Relaxed point defects in ZnCdSn2O6 (R3)

Each is one defect in a periodic cell, named by the atoms that it adds and removes. Nearby atoms may have rearranged, and its site needn't be the most stable one. Unless it was free, the lattice is the bulk crystal's, which may come from another functional.

One O vacancy (Cd6O35Sn12Zn6, charge +1, atomic moments summing to 0.7 μB), loosely relaxed in r2SCAN:
59
Lattice="-2.7001 7.7945 -4.6953 -5.4002 6.2356 4.6953 5.4002 6.2356 4.6953" pbc="T T T"
Sn -2.658 11.002 -2.196
O -1.769 6.047 -1.253
O -1.702 9.438 -1.318
O -4.472 10.739 -1.298
O 0.909 10.753 -1.282
Zn -2.695 7.767 -0.612
Zn -5.39 12.475 -0.62
Zn 0.029 12.47 -0.596
Sn 0 9.359 0.004
Sn -2.679 14.061 0.025
O 1.47 3.275 0.985
O -0.949 4.256 1.001
O -3.293 6.326 1.033
O 2.08 6.318 1.029
O -1.181 8.02 0.99
O -3.689 9.019 1.043
O 1.737 9.026 1.015
O -5.981 11.025 1.012
O -0.607 11.031 1.004
O -3.848 12.69 0.992
O 1.556 12.664 1.03
O -6.379 13.717 1.023
O -0.924 13.751 1.027
Cd -0.044 6.239 1.489
Cd -2.713 10.906 1.541
Cd 2.71 10.897 1.537
Cd -5.395 15.592 1.518
Cd 0.163 15.596 1.52
Sn -2.713 7.789 2.428
Sn 2.676 7.782 2.411
Sn -5.399 12.487 2.407
Sn -0.011 12.474 2.422
Sn -2.682 17.131 2.419
O 0.8 4.799 3.435
O -1.658 6.32 3.403
O 3.72 6.324 3.415
O 0.889 7.648 3.403
O -1.965 9.414 3.434
O -4.351 11.035 3.41
O 1.021 11.001 3.43
O -1.785 12.313 3.435
O -4.653 14.105 3.417
O 0.782 14.122 3.384
O -1.658 15.672 3.422
O -4.52 7.674 3.473
O 3.469 9.372 3.458
Zn -5.378 9.433 3.974
Zn -0.014 9.351 4.064
Zn -2.707 14.032 4.06
Sn -2.704 10.904 4.716
Sn 2.683 10.886 4.708
Sn -0.011 15.576 4.705
Sn -2.714 20.24 4.683
O -0.596 7.913 5.717
O 1.582 9.519 5.726
O -0.968 10.57 5.723
O -1.163 14.23 5.713
Cd -0.014 12.46 6.194
O 0.762 10.984 8.113

One Sn vacancy (Cd6O36Sn11Zn6, charge -4), loosely relaxed in r2SCAN:
59
Lattice="-2.7001 7.7945 -4.6953 -5.4002 6.2356 4.6953 5.4002 6.2356 4.6953" pbc="T T T"
Sn -2.615 10.872 -2.293
O -4.505 10.757 -1.353
O -1.715 6.043 -1.332
O 0.962 10.828 -1.178
O -1.767 9.472 -1.146
Zn -5.45 12.422 -0.69
Zn -0.011 12.472 -0.603
Zn -2.68 7.819 -0.179
Sn 0.013 9.372 -0.1
Sn -2.697 13.925 0.102
Sn 2.662 14.022 0.073
O -0.901 4.286 0.969
O -3.108 6.216 0.983
O -1.076 8.192 1.034
O -3.884 8.923 1.045
O 1.749 9.059 1.015
O -5.988 11.052 0.973
O -0.602 11.061 1.029
O -6.305 13.738 0.977
O -0.622 1.612 1.14
O 1.906 6.334 1.105
O 1.534 12.684 1.06
O -0.961 13.741 1.087
O -3.677 12.506 1.167
Cd 2.718 10.927 1.48
Cd -0.023 15.633 1.518
Cd -0.338 6.326 1.649
Cd -2.646 10.513 1.673
Sn 2.653 7.745 2.391
Sn -5.333 12.529 2.385
Sn -0.037 12.457 2.45
O 0.795 4.707 3.442
O 3.451 9.373 3.396
O 1.057 10.971 3.35
O -4.571 14.097 3.424
O 0.708 14.058 3.437
O -1.704 15.749 3.384
O 3.632 6.361 3.535
O -4.659 7.634 3.539
O 0.925 7.598 3.48
O -4.352 11.026 3.455
O -1.78 12.4 3.516
O -1.588 6.151 3.559
O -1.827 9.622 3.603
Zn 0.057 9.314 3.953
Zn -5.375 9.403 4.029
Zn -2.697 14.091 4.051
Cd -2.688 7.809 4.631
Sn 2.738 10.872 4.629
Sn -0.038 15.602 4.646
Sn -2.681 11.014 4.821
O 1.489 9.561 5.64
O -0.649 7.887 5.715
O -3.754 9.519 5.74
O -1.223 14.221 5.684
O -0.958 10.88 5.914
Cd 0.307 12.739 6.332
Sn -0.101 9.401 7.031
O 0.719 10.952 8.151

One Sn vacancy (Cd6O36Sn11Zn6, charge -3, atomic moments summing to 0.9 μB), loosely relaxed in r2SCAN:
59
Lattice="-2.7001 7.7945 -4.6953 -5.4002 6.2356 4.6953 5.4002 6.2356 4.6953" pbc="T T T"
Sn -2.629 10.867 -2.29
O -1.729 6.074 -1.322
O -4.507 10.757 -1.348
O 0.949 10.836 -1.193
O -1.78 9.424 -1.139
Zn -5.446 12.422 -0.679
Zn -0.014 12.479 -0.597
Zn -2.684 7.829 -0.227
Sn 0.032 9.383 -0.111
Sn -2.697 13.927 0.105
Sn 2.66 14.021 0.074
O -3.093 6.268 0.946
O -0.911 4.295 0.969
O -1.092 8.175 1.011
O -3.863 8.923 1.018
O 1.736 9.047 1.02
O -0.608 11.038 1.03
O -5.987 11.052 0.982
O -6.303 13.742 0.978
O -0.627 1.616 1.138
O 1.911 6.336 1.104
O 1.535 12.676 1.061
O -0.956 13.73 1.085
O -3.682 12.514 1.169
Cd 2.716 10.918 1.478
Cd -0.032 15.633 1.512
Cd -0.315 6.312 1.666
Cd -2.662 10.535 1.691
Sn 2.655 7.741 2.401
Sn -5.334 12.53 2.389
Sn -0.034 12.45 2.45
O 0.789 4.69 3.449
O 3.459 9.381 3.381
O 1.057 10.967 3.359
O 0.731 14.048 3.448
O -4.575 14.099 3.43
O -1.705 15.742 3.383
O 3.635 6.359 3.537
O -4.653 7.632 3.532
O 0.92 7.598 3.479
O -4.358 11.027 3.461
O -1.778 12.388 3.513
O -1.59 6.154 3.555
O -1.837 9.604 3.604
Zn 0.056 9.315 3.986
Zn -5.374 9.399 4.033
Zn -2.695 14.079 4.05
Cd -2.69 7.804 4.645
Sn 2.745 10.868 4.612
Sn -0.044 15.607 4.643
Sn -2.683 11.01 4.827
O -0.636 7.905 5.707
O 1.507 9.592 5.657
O -1.222 14.226 5.684
O -3.761 9.511 5.751
O -0.946 10.885 5.903
Cd 0.299 12.744 6.335
Sn -0.097 9.407 7.039
O 0.725 10.961 8.146

One interstitial O atom (Cd6O37Sn12Zn6, charge -2), relaxed in r2SCAN:
61
Lattice="-2.7001 7.7945 -4.6953 -5.4002 6.2356 4.6953 5.4002 6.2356 4.6953" pbc="T T T"
Sn -2.722 7.789 -4.628
Sn -2.769 10.83 -2.139
O -1.243 9.348 -1.658
O -4.845 10.972 -1.611
O -1.76 6.114 -1.282
Zn -2.585 7.902 -0.806
Zn -5.466 12.547 -0.659
Zn -0.006 12.481 -0.658
O -3.172 9.791 -0.346
Sn 0.047 9.368 -0.082
Sn -2.67 4.702 0.004
Sn -5.226 9.434 -0.026
Sn -2.685 14.018 -0.001
O 1.499 3.421 1.035
O -0.929 4.354 0.969
O -1.215 8.068 0.964
O -5.943 11.048 1.005
O -0.596 11.007 1
O -3.793 12.683 1.027
O 1.564 12.666 1.042
O -6.338 13.617 1.002
O -0.937 13.703 1
O -0.633 1.608 1.146
O -3.297 6.339 1.057
O 2.114 6.344 1.097
O 1.689 9.073 1.083
Cd -0.023 6.251 1.475
Cd 2.765 10.903 1.481
Cd -0.067 15.625 1.495
Cd -2.734 10.802 1.575
O -4.202 8.978 1.733
Sn -2.729 7.803 2.426
Sn 2.707 7.83 2.4
Sn 0.003 12.446 2.401
Sn -5.342 12.514 2.414
Sn -2.682 17.174 2.404
O 0.747 4.741 3.412
O -1.643 6.374 3.42
O 3.739 6.386 3.449
O 0.924 7.635 3.422
O 3.504 9.424 3.418
O 1.075 11.015 3.391
O -1.759 12.295 3.432
O -1.652 15.713 3.41
O -1.911 9.413 3.477
O -4.351 11.107 3.483
O -4.514 14.02 3.519
O 0.748 14.027 3.461
O -4.373 17.079 3.503
O -4.295 7.596 3.789
Zn -5.308 9.379 4.018
Zn 0.032 9.376 4.041
Zn -2.594 14.057 4.051
Sn -2.705 10.947 4.741
O 1.476 9.587 5.597
O -1.208 14.28 5.624
O -0.589 7.887 5.732
O -0.969 10.635 5.736
Cd -2.738 7.829 5.869
Cd -0.017 12.556 6.196
O 0.696 11.055 8.069

One interstitial O atom (Cd6O37Sn12Zn6, charge -1, atomic moments summing to 0.9 μB), loosely relaxed in r2SCAN:
61
Lattice="-2.7001 7.7945 -4.6953 -5.4002 6.2356 4.6953 5.4002 6.2356 4.6953" pbc="T T T"
Sn -2.719 7.801 -4.645
Sn -2.762 10.872 -2.2
O -1.287 9.319 -1.626
O -4.772 10.881 -1.481
O -1.76 6.085 -1.29
O 0.984 10.814 -1.228
Zn -2.633 7.793 -0.734
Zn -5.457 12.532 -0.649
Zn -0.007 12.472 -0.639
O -2.899 9.78 -0.388
Sn -2.683 4.699 0.009
Sn -5.332 9.411 -0.015
Sn 0.05 9.358 -0.047
O 1.504 3.38 1.021
O -0.964 4.367 1.019
O -3.297 6.395 0.996
O -1.192 8.056 0.977
O -0.557 11.015 1.007
O -5.982 11.065 1.003
O -3.813 12.68 1.007
O -6.332 13.679 0.989
O -0.951 13.7 1.011
O -0.624 1.643 1.105
O 2.118 6.351 1.07
O 1.72 9.051 1.062
O 1.571 12.692 1.059
Cd -5.387 15.631 1.244
Cd -0.01 6.255 1.48
Cd 2.731 10.908 1.506
Cd -0.057 15.614 1.488
O -4.077 9.089 1.561
Cd -2.688 10.875 1.576
Sn -2.725 7.82 2.414
Sn 2.708 7.815 2.417
Sn -5.356 12.506 2.404
Sn 0.008 12.469 2.416
Sn -2.689 17.167 2.418
O 0.748 4.747 3.401
O -1.671 6.372 3.421
O 0.917 7.643 3.421
O 3.485 9.423 3.435
O 1.057 11.021 3.412
O -1.767 12.297 3.426
O -1.678 15.693 3.421
O 3.718 6.362 3.46
O -1.929 9.408 3.477
O -4.382 11.093 3.5
O -4.544 14.048 3.471
O 0.754 14.076 3.463
O -4.422 7.605 3.597
Zn -5.35 9.38 4.039
Zn 0.022 9.377 4.065
Zn -2.637 14.038 4.077
Sn 0.01 6.227 4.686
Sn -2.709 10.939 4.733
O -0.562 7.897 5.719
O 1.504 9.599 5.654
O -0.97 10.618 5.731
O -1.184 14.264 5.667
Cd -0.01 12.523 6.227
O 0.71 11.036 8.084

One interstitial Cd atom (Cd7O36Sn12Zn6, charge +2), loosely relaxed in r2SCAN:
61
Lattice="-2.7001 7.7945 -4.6953 -5.4002 6.2356 4.6953 5.4002 6.2356 4.6953" pbc="T T T"
Cd -2.813 7.823 -2.279
Sn -2.711 10.984 -2.288
O -4.482 10.719 -1.295
O 0.903 10.798 -1.274
O -1.714 6.16 -1.16
O -1.711 9.497 -1.203
Zn -0.064 12.483 -0.68
Zn -0.033 3.196 -0.639
Zn -5.374 12.44 -0.632
Zn -2.523 7.782 0.026
Sn -5.418 9.379 0.016
Sn 0.032 9.403 0.013
Sn -2.691 14.063 0.033
O -0.63 1.646 0.979
O 1.532 3.333 1.036
O -0.964 4.366 1.001
O 2.066 6.402 0.993
O 1.748 9.061 0.999
O -5.974 11.073 1.015
O -0.631 11.051 0.986
O -3.845 12.698 1.018
O 1.566 12.703 0.965
O -0.943 13.722 1
O -6.449 13.751 1.019
O -3.694 9.009 1.095
O -3.216 6.307 1.169
O -1.052 8.135 1.242
Cd -2.73 10.9 1.54
Cd 2.716 10.908 1.471
Cd -5.378 15.615 1.511
Cd -0.076 15.64 1.491
Cd -0.018 6.251 1.559
Sn 2.675 7.826 2.399
Sn -0.098 12.442 2.385
Sn -5.345 12.488 2.419
Sn -2.721 17.177 2.399
Sn -2.699 7.835 2.633
O 3.666 6.302 3.327
O 0.718 4.795 3.408
O -4.546 7.731 3.395
O 0.921 7.664 3.444
O 3.442 9.469 3.39
O -4.366 11.021 3.427
O 1.034 11.074 3.415
O -1.829 12.334 3.435
O -4.676 14.153 3.401
O -1.672 15.722 3.414
O -1.692 6.338 3.513
O -1.945 9.481 3.496
O 0.656 14.012 3.506
Zn 0.016 9.381 4.06
Zn -2.711 14.071 4.053
Sn 2.693 10.91 4.701
Sn -2.729 10.955 4.749
O -0.588 7.929 5.721
O 1.51 9.603 5.673
O -0.978 10.637 5.734
O -1.17 14.29 5.716
Cd 0.021 12.524 5.881
O 0.825 10.97 8.057
Sn -0.033 12.469 9.095

One interstitial Zn atom (Cd6O36Sn12Zn7, charge +2), loosely relaxed in r2SCAN:
61
Lattice="-2.7001 7.7945 -4.6953 -5.4002 6.2356 4.6953 5.4002 6.2356 4.6953" pbc="T T T"
Sn -2.703 7.785 -4.655
Sn -2.694 10.93 -2.057
O -1.774 6.034 -1.251
O 0.923 10.744 -1.215
O -4.536 10.827 -1.233
O -1.699 9.441 -1.133
Zn -2.651 7.731 -0.603
Zn 0.026 12.466 -0.578
Zn -5.406 12.551 -0.626
Zn 0.043 3.117 -0.033
Sn -2.693 4.686 0.055
Sn 0.017 9.352 0.073
Sn -2.709 14.046 0.091
O -3.278 6.381 1.048
O 2.117 6.362 1.023
O 1.779 9.008 1.041
O 1.533 12.701 1.038
O -6.352 13.675 1.02
O -1.154 8.007 1.061
O -5.993 10.872 1.15
O -0.564 11.014 1.079
O -3.866 12.658 1.064
O -0.973 13.71 1.094
O -0.531 1.621 1.199
O 1.592 3.39 1.211
O -0.999 4.356 1.177
O -3.801 9.083 1.152
Cd 0.012 15.595 1.311
Cd -2.66 10.918 1.54
Cd 2.653 10.937 1.51
Cd 0.012 6.238 1.599
Cd -5.417 15.574 1.594
Sn 2.677 7.771 2.445
Zn -5.426 9.354 2.394
Sn -5.406 12.478 2.443
Sn -2.714 17.148 2.443
Sn -2.669 7.801 2.459
Sn 0.003 12.467 2.455
O -1.957 9.445 3.449
O 1.062 11 3.447
O -4.686 14.098 3.449
O 0.826 14.067 3.437
O -1.725 15.626 3.405
O 0.768 4.776 3.528
O 3.734 6.348 3.468
O -1.655 6.356 3.474
O 0.927 7.647 3.487
O -4.49 7.723 3.5
O 3.541 9.358 3.516
O -4.431 10.946 3.493
O -1.779 12.323 3.481
Zn -0.002 9.37 4.098
Zn -2.767 14.001 4.052
Sn -0.021 15.57 4.49
Sn -2.685 10.911 4.748
O -0.617 7.924 5.743
O 1.552 9.581 5.749
O -0.956 10.585 5.745
O -1.043 14.313 5.84
Cd 0.012 12.437 6.204
O 0.758 10.981 8.147

One interstitial Sn atom (Cd6O36Sn13Zn6, charge +4), loosely relaxed in r2SCAN:
61
Lattice="-2.7001 7.7945 -4.6953 -5.4002 6.2356 4.6953 5.4002 6.2356 4.6953" pbc="T T T"
Sn -2.685 10.927 -1.904
O -4.564 10.837 -1.265
O -1.784 6.012 -1.239
O 0.915 10.735 -1.223
O -1.668 9.406 -1.146
Zn -2.647 7.728 -0.591
Zn 0.028 12.457 -0.561
Zn -5.407 12.557 -0.614
Sn 0.02 3.124 -0.07
Sn -2.763 4.737 0.077
Sn 0.038 9.34 0.093
Sn 2.691 13.95 0.053
Sn -2.721 14.053 0.118
O 2.109 6.337 1.025
O 1.519 12.672 1.036
O -6.363 13.707 1.027
O -3.293 6.415 1.076
O -1.143 8.002 1.066
O 1.801 8.993 1.055
O -3.773 9.089 1.102
O -6.006 10.909 1.096
O -0.568 11.004 1.07
O -3.882 12.648 1.074
O -0.981 13.683 1.094
O -0.53 1.64 1.19
O 1.563 3.396 1.202
O -0.998 4.344 1.171
Cd -0.03 15.568 1.267
Cd 2.647 10.92 1.516
Cd 0.018 6.256 1.644
Cd -2.652 10.931 1.561
Cd -5.389 15.573 1.641
Zn -5.411 9.376 2.194
Sn 2.681 7.74 2.431
Sn -5.437 12.495 2.434
Sn -2.712 17.151 2.447
Sn -2.64 7.821 2.459
Sn -0.003 12.45 2.453
O 1.053 10.978 3.441
O 0.852 14.058 3.389
O -1.741 15.608 3.367
O 0.775 4.806 3.527
O -1.654 6.361 3.474
O 3.752 6.36 3.483
O 0.964 7.642 3.51
O -4.503 7.788 3.543
O 3.617 9.352 3.543
O -1.969 9.462 3.46
O -4.477 10.896 3.523
O -1.792 12.325 3.467
O -4.69 14.076 3.464
Zn -2.776 14.002 4.037
Zn 0.004 9.339 4.094
Sn -0.031 15.546 4.398
Sn -2.614 10.939 4.761
O -0.618 7.949 5.725
O 1.569 9.585 5.756
O -0.927 10.592 5.759
O -1.051 14.302 5.805
Cd 0.01 12.447 6.235
O 0.771 10.994 8.132

One interstitial Sn atom (Cd6O36Sn13Zn6, charge +2), loosely relaxed in r2SCAN:
61
Lattice="-2.7001 7.7945 -4.6953 -5.4002 6.2356 4.6953 5.4002 6.2356 4.6953" pbc="T T T"
Sn -2.692 10.929 -1.878
O -4.595 10.848 -1.276
O -1.796 6.023 -1.242
O 0.907 10.742 -1.227
O -1.659 9.392 -1.14
Zn -2.656 7.733 -0.587
Zn 0.032 12.459 -0.575
Zn -5.407 12.567 -0.616
Sn 0.012 3.132 -0.094
Sn 0.039 9.345 0.094
Sn 2.695 13.945 0.051
Sn -2.715 14.061 0.115
O 2.115 6.36 1.023
O 1.524 12.655 1.031
O -6.352 13.684 1.025
O -3.299 6.407 1.067
O -1.124 7.99 1.064
O 1.795 9.011 1.054
O -3.748 9.08 1.076
O -5.988 10.874 1.127
O -0.58 11.016 1.058
O -3.872 12.651 1.052
O -0.975 13.706 1.099
O -0.516 1.636 1.199
O 1.564 3.408 1.208
O -1.008 4.345 1.18
Cd -0.007 15.59 1.27
Cd 2.671 10.92 1.545
Cd 0.026 6.237 1.636
Cd -2.661 10.93 1.572
Cd -5.422 15.572 1.637
Zn -5.357 9.335 2.219
Sn 2.672 7.754 2.443
Sn -5.423 12.495 2.445
Sn -0.003 12.457 2.445
Sn -2.723 17.14 2.445
Sn -2.622 7.809 2.459
O -1.949 9.47 3.449
O 1.026 10.982 3.438
O 0.851 14.067 3.373
O -1.76 15.591 3.357
O 0.796 4.821 3.531
O -1.635 6.34 3.461
O 3.744 6.345 3.475
O 0.937 7.645 3.504
O -4.475 7.735 3.528
O -4.43 10.952 3.524
O -1.777 12.34 3.471
O -4.675 14.101 3.455
O 3.52 9.348 3.569
Zn -2.777 13.998 4.045
Zn -0.001 9.343 4.093
Sn -0.047 15.552 4.396
Sn -2.616 10.946 4.76
Sn 2.623 10.964 4.767
O -0.648 7.948 5.721
O 1.54 9.576 5.755
O -0.934 10.6 5.767
O -1.045 14.307 5.813
Cd 0.009 12.449 6.255
O 0.769 10.967 8.138

One interstitial Sn atom (Cd6O36Sn13Zn6, charge +3, atomic moments summing to 0.8 μB), loosely relaxed in r2SCAN:
61
Lattice="-2.7001 7.7945 -4.6953 -5.4002 6.2356 4.6953 5.4002 6.2356 4.6953" pbc="T T T"
Sn -2.687 10.927 -1.892
O -4.576 10.842 -1.268
O -1.79 6.019 -1.24
O 0.913 10.74 -1.224
O -1.664 9.4 -1.141
Zn -2.649 7.729 -0.59
Zn 0.029 12.46 -0.565
Zn -5.407 12.559 -0.614
Sn 0.018 3.124 -0.08
Sn 0.039 9.342 0.093
Sn 2.693 13.948 0.053
Sn -2.718 14.055 0.115
O 2.112 6.347 1.025
O 1.801 8.999 1.05
O 1.522 12.664 1.034
O -6.357 13.698 1.027
O -3.297 6.412 1.071
O -1.135 7.996 1.066
O -3.766 9.087 1.097
O -6.002 10.897 1.102
O -0.572 11.007 1.067
O -3.877 12.65 1.064
O -0.976 13.689 1.093
O -0.526 1.637 1.197
O 1.565 3.402 1.206
O -1.003 4.344 1.174
Cd -0.021 15.575 1.271
Cd 2.655 10.92 1.531
Cd 0.02 6.246 1.64
Cd -2.655 10.931 1.564
Cd -5.403 15.574 1.638
Zn -5.397 9.368 2.208
Sn 2.677 7.747 2.438
Sn -5.43 12.496 2.439
Sn -2.716 17.148 2.446
Sn -2.635 7.816 2.46
Sn -0.002 12.452 2.451
O 1.041 10.977 3.439
O 0.853 14.061 3.382
O -1.746 15.599 3.356
O 0.786 4.813 3.528
O -1.646 6.351 3.468
O 3.748 6.353 3.48
O 0.951 7.644 3.508
O -4.491 7.762 3.539
O 3.577 9.352 3.549
O -1.96 9.465 3.455
O -4.46 10.919 3.523
O -1.786 12.333 3.468
O -4.682 14.089 3.459
Zn -2.776 14.002 4.041
Zn 0 9.341 4.094
Sn -0.036 15.547 4.396
Sn -2.616 10.942 4.759
Sn 2.631 10.969 4.768
O -0.63 7.949 5.722
O 1.558 9.58 5.756
O -0.929 10.596 5.76
O -1.048 14.305 5.808
Cd 0.009 12.449 6.247
O 0.771 10.983 8.134

O in place of one Cd atom (Cd5O37Sn12Zn6, charge +2), loosely relaxed in r2SCAN:
60
Lattice="-2.7001 7.7945 -4.6953 -5.4002 6.2356 4.6953 5.4002 6.2356 4.6953" pbc="T T T"
Sn -2.761 10.831 -2.243
O -1.727 6.098 -1.291
O -4.544 10.741 -1.285
O 0.93 10.815 -1.201
O -1.805 9.459 -1.113
Zn -0.094 3.064 -0.755
Zn -5.372 12.438 -0.699
Zn -2.725 7.772 -0.588
Zn -0.038 12.466 -0.629
Sn 0.001 9.339 -0.07
Sn -2.659 4.672 -0.01
Sn -5.43 9.388 0.042
O -0.671 1.688 0.994
O -0.84 4.287 0.953
O -3.228 6.352 0.998
O -1.146 8.04 1.046
O 1.729 8.994 0.998
O -0.504 11.036 1.009
O -6.001 11.166 1.02
O -3.873 12.68 1.031
O -0.964 13.675 0.966
O 2.107 6.204 1.058
O -3.716 9.061 1.082
O 1.662 12.774 1.116
O -6.247 14.387 1.078
Cd -2.62 10.897 1.395
Cd -0.023 6.244 1.494
Cd 2.666 10.89 1.486
O -5.684 15.604 1.481
Cd -0.087 15.573 1.556
Sn -2.692 7.817 2.439
Sn 2.66 7.751 2.387
Sn 0.031 12.486 2.416
Sn -2.757 17.174 2.445
Sn -5.283 12.416 2.528
O -4.552 7.637 3.334
O 0.728 4.675 3.381
O -1.697 6.294 3.414
O 3.677 6.312 3.415
O 0.885 7.601 3.399
O -1.885 9.437 3.405
O 3.408 9.412 3.38
O 1.034 11.005 3.443
O -1.786 12.344 3.372
O -1.688 15.726 3.437
O -4.334 10.878 3.522
O -4.6 14.004 3.524
O 0.727 14.103 3.47
Zn 0.057 9.34 4.093
Zn -2.672 14.06 4.064
Sn 5.32 6.303 4.632
Sn -2.586 10.923 4.633
Sn -0.041 6.234 4.695
O -0.535 7.99 5.629
O -3.639 8.925 5.692
O -0.939 10.636 5.74
O -1.191 14.252 5.701
O 1.554 9.615 5.751
Cd 0.043 12.516 6.145
O 0.787 11.023 8.212

O in place of one Cd atom (Cd5O37Sn12Zn6, charge -2), loosely relaxed in r2SCAN:
60
Lattice="-2.7001 7.7945 -4.6953 -5.4002 6.2356 4.6953 5.4002 6.2356 4.6953" pbc="T T T"
O -1.281 7.511 -3.035
Sn -2.596 10.886 -2.297
O -4.458 10.759 -1.291
O -1.728 6.039 -1.153
O 0.944 10.817 -1.171
O -1.769 9.528 -1.066
Zn -5.385 12.467 -0.718
Zn 0.025 3.131 -0.596
Zn -2.673 7.79 -0.593
Zn 0 12.505 -0.587
Sn 0.019 9.362 -0.05
Sn -5.39 9.401 0.007
Sn -2.689 4.67 0.051
O -6.016 14.162 0.373
O -0.598 1.668 1.009
O -3.293 6.354 1.042
O -1.138 8.04 1.038
O -3.683 9.055 1.038
O -5.985 11.092 1.018
O -3.847 12.685 1.042
O 1.556 12.752 1.024
O -0.954 4.341 1.056
O 2.145 6.313 1.063
O 1.732 9.08 1.068
O -0.536 11.025 1.059
O -0.988 13.715 1.055
Cd 0.013 6.248 1.488
Cd -2.65 10.91 1.461
Cd 2.701 10.97 1.529
Cd -0.001 15.598 1.528
Sn -2.707 7.814 2.441
Sn 2.696 7.821 2.416
Sn 0.01 12.478 2.431
Sn -2.786 17.099 2.395
Sn -5.321 12.486 2.496
O -4.609 7.692 3.237
O -1.581 6.312 3.285
O 3.717 6.357 3.424
O 0.942 7.645 3.434
O -1.927 9.448 3.383
O 3.47 9.431 3.433
O -4.334 10.99 3.421
O -1.661 15.691 3.417
O 0.765 4.749 3.463
O 1.043 11.02 3.455
O -1.762 12.29 3.455
O 0.765 14.093 3.456
O -4.561 14.014 3.591
Zn 0 9.33 4.092
Zn -2.64 14.01 4.096
Sn -5.376 6.289 4.647
Sn -0.047 6.273 4.721
Sn -2.697 10.85 4.739
O -0.582 7.946 5.664
O -3.862 9.533 5.674
O -0.945 10.615 5.72
O -1.174 14.28 5.678
O 1.56 9.588 5.753
Cd -0.015 12.496 6.185
O 0.716 10.942 8.13

O in place of one Cd atom (Cd5O37Sn12Zn6, charge +1, atomic moments summing to 0.9 μB), loosely relaxed in r2SCAN:
60
Lattice="-2.7001 7.7945 -4.6953 -5.4002 6.2356 4.6953 5.4002 6.2356 4.6953" pbc="T T T"
Sn -2.755 10.82 -2.254
O -1.719 6.101 -1.288
O -4.535 10.745 -1.272
O 0.948 10.819 -1.18
O -1.808 9.474 -1.099
Zn -0.092 3.066 -0.748
Zn -5.374 12.439 -0.724
Zn -2.721 7.772 -0.604
Zn -0.049 12.458 -0.64
Sn 0.002 9.339 -0.068
Sn -2.661 4.67 -0.002
Sn -5.429 9.391 0.043
O -0.694 1.686 0.99
O -0.838 4.289 0.955
O -3.235 6.355 0.998
O -1.144 8.035 1.044
O 1.725 8.983 1.007
O -0.503 11.026 1.026
O -6.014 11.169 1.02
O -3.877 12.671 1.023
O -0.969 13.665 0.969
O 2.113 6.196 1.056
O -3.727 9.068 1.096
O 1.67 12.778 1.125
O -6.273 14.394 1.101
Cd -2.616 10.895 1.365
O -5.65 15.611 1.416
Cd -0.017 6.244 1.492
Cd 2.654 10.885 1.477
Cd -0.106 15.574 1.541
Sn -2.69 7.816 2.433
Sn 2.661 7.751 2.387
Sn 0.034 12.484 2.415
Sn -2.757 17.159 2.43
Sn -5.285 12.426 2.517
O -4.548 7.641 3.344
O 0.719 4.676 3.381
O -1.697 6.293 3.408
O 3.679 6.31 3.41
O 0.9 7.598 3.402
O -1.886 9.436 3.397
O 3.41 9.412 3.383
O -1.776 12.345 3.387
O -4.341 10.889 3.52
O 1.042 11.015 3.452
O -4.592 14.011 3.515
O 0.726 14.11 3.467
O -1.687 15.731 3.454
Zn 0.053 9.327 4.079
Zn -2.664 14.057 4.06
Sn 5.316 6.308 4.635
Sn -2.592 10.91 4.627
Sn -0.042 6.242 4.7
O -0.53 7.958 5.66
O -3.654 8.965 5.708
O -0.947 10.63 5.741
O -1.179 14.252 5.71
O 1.57 9.631 5.778
Cd 0.043 12.504 6.147
O 0.781 11.024 8.211

O in place of one Cd atom (Cd5O37Sn12Zn6, charge -1, atomic moments summing to 0.9 μB), loosely relaxed in r2SCAN:
60
Lattice="-2.7001 7.7945 -4.6953 -5.4002 6.2356 4.6953 5.4002 6.2356 4.6953" pbc="T T T"
O -1.236 7.617 -2.966
Sn -2.595 10.87 -2.306
O -4.442 10.734 -1.3
O -1.714 6.031 -1.201
O 0.968 10.831 -1.152
O -1.734 9.463 -1.14
Zn -5.343 12.429 -0.733
Zn 0.026 3.112 -0.59
Zn -2.69 7.775 -0.585
Zn -0.053 12.475 -0.596
Sn 0.025 9.355 -0.057
Sn -2.677 4.659 0.033
Sn -5.388 9.411 0.017
Sn -2.75 14.078 0.041
O -6.116 14.269 0.528
O -0.612 1.658 0.985
O -0.94 4.335 1.039
O 2.129 6.313 1.04
O -3.264 6.364 1.008
O -1.13 8.031 1.033
O -3.671 9.071 1.034
O -0.54 11.032 1.034
O -5.98 11.148 1.006
O -3.887 12.697 1.027
O 1.598 12.77 1.048
O -0.984 13.708 1.048
O 1.727 9.078 1.06
Cd 0.003 6.238 1.535
Cd -2.644 10.93 1.492
Cd 2.704 10.952 1.511
Cd -0.014 15.598 1.548
Sn -2.697 7.821 2.426
Sn 2.67 7.822 2.397
Sn 0.019 12.473 2.428
Sn -2.772 17.117 2.406
Sn -5.276 12.443 2.551
O -4.602 7.665 3.227
O -1.646 6.303 3.345
O 3.649 6.323 3.384
O 0.917 7.633 3.425
O -1.919 9.44 3.392
O 3.469 9.414 3.425
O -4.3 10.939 3.418
O -1.657 15.714 3.435
O 0.727 4.739 3.463
O 1.046 11.014 3.453
O -1.755 12.281 3.456
O 0.751 14.087 3.47
O -4.543 14.018 3.571
Zn 0 9.331 4.095
Zn -2.627 14.011 4.091
Sn -2.682 10.836 4.762
O -0.583 7.956 5.678
O -3.846 9.5 5.68
O -0.928 10.63 5.741
O -1.175 14.296 5.687
O 1.57 9.603 5.773
Cd 0.01 12.519 6.086
O 0.773 10.988 8.17
Sn -0.094 12.538 9.253
